Relaxed crystal structures

Ta9Nb18CuB36 (Imm2), no spin, relaxed in r2SCAN:
{"group": "Imm2", "cell": {"a": 9.474, "b": 10.08, "c": 14.094}, "sites": [["Cu", "2a", 0, 0, 0.1356], ["Ta", "4d", 0, 0.2005, 0.9986], ["Ta", "2b", 0, 0.5, 0.0004], ["Ta", "8e", 0.3344, 0.1689, -0.0004], ["Ta", "4c", 0.1654, 0, 0.5002], ["Nb", "2a", 0, 0, 0.3196], ["Nb", "4c", 0.3312, 0, 0.3128], ["Nb", "4d", 0, 0.3328, 0.3159], ["Nb", "8e", 0.3332, 0.3312, 0.3154], ["Nb", "2a", 0, 0, 0.685], ["Nb", "4c", 0.3313, 0, 0.6866], ["Nb", "4d", 0, 0.3327, 0.6831], ["Nb", "8e", 0.3271, 0.3249, 0.6865], ["B", "4c", 0.1775, 0, 0.0607], ["B", "2b", 0, 0.5, 0.5635], ["B", "8e", 0.1695, 0.339, 0.0647], ["B", "4d", 0, 0.1654, 0.564], ["B", "4c", 0.1691, 0, 0.9358], ["B", "2b", 0, 0.5, 0.4363], ["B", "8e", 0.1696, 0.339, 0.9349], ["B", "4d", 0, 0.1659, 0.436], ["B", "2a", 0, 0, -0.0019], ["B", "4c", 0.3351, 0, 0.1323], ["B", "4d", 0, 0.3381, 0.1347], ["B", "8e", 0.335, 0.3356, 0.1318], ["B", "2a", 0, 0, 0.8695], ["B", "4c", 0.3347, 0, 0.8665], ["B", "4d", 0, 0.3393, 0.8644], ["B", "8e", 0.3339, 0.3345, 0.8677]]}

Ta9Nb18B36S (Imm2), no spin, relaxed in r2SCAN:
{"group": "Imm2", "cell": {"a": 9.439, "b": 10.063, "c": 14.233}, "sites": [["S", "2a", 0, 0, 0.1798], ["Ta", "4d", 0, 0.1997, 0.9962], ["Ta", "2b", 0, 0.5, 0.0002], ["Ta", "8e", 0.334, 0.167, -0.0004], ["Ta", "4c", 0.1668, 0, 0.5033], ["Nb", "2a", 0, 0, 0.3345], ["Nb", "4c", 0.3317, 0, 0.3136], ["Nb", "4d", 0, 0.3344, 0.3164], ["Nb", "8e", 0.3331, 0.3312, 0.3149], ["Nb", "2a", 0, 0, 0.6852], ["Nb", "4c", 0.332, 0, 0.6862], ["Nb", "4d", 0, 0.3339, 0.6836], ["Nb", "8e", 0.3309, 0.3277, 0.684], ["B", "4c", 0.1704, 0, 0.056], ["B", "2b", 0, 0.5, 0.5629], ["B", "8e", 0.169, 0.3383, 0.0645], ["B", "4d", 0, 0.1667, 0.5656], ["B", "4c", 0.1686, 0, 0.9331], ["B", "2b", 0, 0.5, 0.4357], ["B", "8e", 0.1706, 0.3392, 0.935], ["B", "4d", 0, 0.1706, 0.4398], ["B", "2a", 0, 0, 0.0017], ["B", "4c", 0.3326, 0, 0.1303], ["B", "4d", 0, 0.3379, 0.1327], ["B", "8e", 0.3348, 0.3347, 0.1317], ["B", "2a", 0, 0, 0.8711], ["B", "4c", 0.3351, 0, 0.8657], ["B", "4d", 0, 0.339, 0.8655], ["B", "8e", 0.3336, 0.333, 0.8705]]}

Ta9Nb18SiB36 (Imm2), no spin, relaxed in r2SCAN:
{"group": "Imm2", "cell": {"a": 9.466, "b": 10.084, "c": 14.113}, "sites": [["Si", "2a", 0, 0, 0.1402], ["Ta", "4d", 0, 0.2005, 1.001], ["Ta", "2b", 0, 0.5, -0.0002], ["Ta", "8e", 0.3344, 0.1686, -0.0003], ["Ta", "4c", 0.1651, 0, 0.5003], ["Nb", "2a", 0, 0, 0.3201], ["Nb", "4c", 0.3317, 0, 0.3137], ["Nb", "4d", 0, 0.3334, 0.3161], ["Nb", "8e", 0.333, 0.3306, 0.3153], ["Nb", "2a", 0, 0, 0.6847], ["Nb", "4c", 0.3308, 0, 0.687], ["Nb", "4d", 0, 0.3331, 0.6836], ["Nb", "8e", 0.328, 0.3261, 0.6854], ["B", "4c", 0.1752, 0, 0.0593], ["B", "2b", 0, 0.5, 0.5634], ["B", "8e", 0.1697, 0.3395, 0.065], ["B", "4d", 0, 0.1653, 0.564], ["B", "4c", 0.1688, 0, 0.9338], ["B", "2b", 0, 0.5, 0.4358], ["B", "8e", 0.1694, 0.3387, 0.9353], ["B", "4d", 0, 0.1666, 0.4363], ["B", "2a", 0, 0, -0.0069], ["B", "4c", 0.337, 0, 0.132], ["B", "4d", 0, 0.3404, 0.1349], ["B", "8e", 0.3355, 0.336, 0.1315], ["B", "2a", 0, 0, 0.8663], ["B", "4c", 0.3348, 0, 0.8663], ["B", "4d", 0, 0.3384, 0.866], ["B", "8e", 0.334, 0.3344, 0.8682]]}

TaNb2B4 (Immm), relaxed in PBEsol:
{"group": "Immm", "cell": {"a": 3.129, "b": 3.273, "c": 14.019}, "sites": [["Ta", "2a", 0, 0, 0], ["Nb", "4j", 0.5, 0, 0.1851], ["B", "4i", 0, 0, 0.4358], ["B", "4j", 0.5, 0, 0.3679]]}

Ta9Nb18CoB36 (Imm2), no spin, relaxed in r2SCAN:
{"group": "Imm2", "cell": {"a": 9.468, "b": 10.08, "c": 14.081}, "sites": [["Co", "2a", 0, 0, 0.1322], ["Ta", "4d", 0, 0.201, 0.9986], ["Ta", "2b", 0, 0.5, -0.0001], ["Ta", "8e", 0.3345, 0.1688, -0.0001], ["Ta", "4c", 0.1652, 0, 0.5002], ["Nb", "2a", 0, 0, 0.3185], ["Nb", "4c", 0.331, 0, 0.3124], ["Nb", "4d", 0, 0.3331, 0.3159], ["Nb", "8e", 0.333, 0.3312, 0.3154], ["Nb", "2a", 0, 0, 0.685], ["Nb", "4c", 0.3313, 0, 0.6865], ["Nb", "4d", 0, 0.3326, 0.6831], ["Nb", "8e", 0.3301, 0.3268, 0.6862], ["B", "4c", 0.1768, 0, 0.0625], ["B", "2b", 0, 0.5, 0.5635], ["B", "8e", 0.1696, 0.3387, 0.0647], ["B", "4d", 0, 0.1652, 0.564], ["B", "4c", 0.1695, 0, 0.9366], ["B", "2b", 0, 0.5, 0.4365], ["B", "8e", 0.1697, 0.3389, 0.9346], ["B", "4d", 0, 0.1657, 0.4359], ["B", "2a", 0, 0, 0.0006], ["B", "4c", 0.3357, 0, 0.1318], ["B", "4d", 0, 0.339, 0.1346], ["B", "8e", 0.3348, 0.3354, 0.1318], ["B", "2a", 0, 0, 0.8719], ["B", "4c", 0.3341, 0, 0.8669], ["B", "4d", 0, 0.3393, 0.8638], ["B", "8e", 0.3345, 0.3348, 0.8671]]}
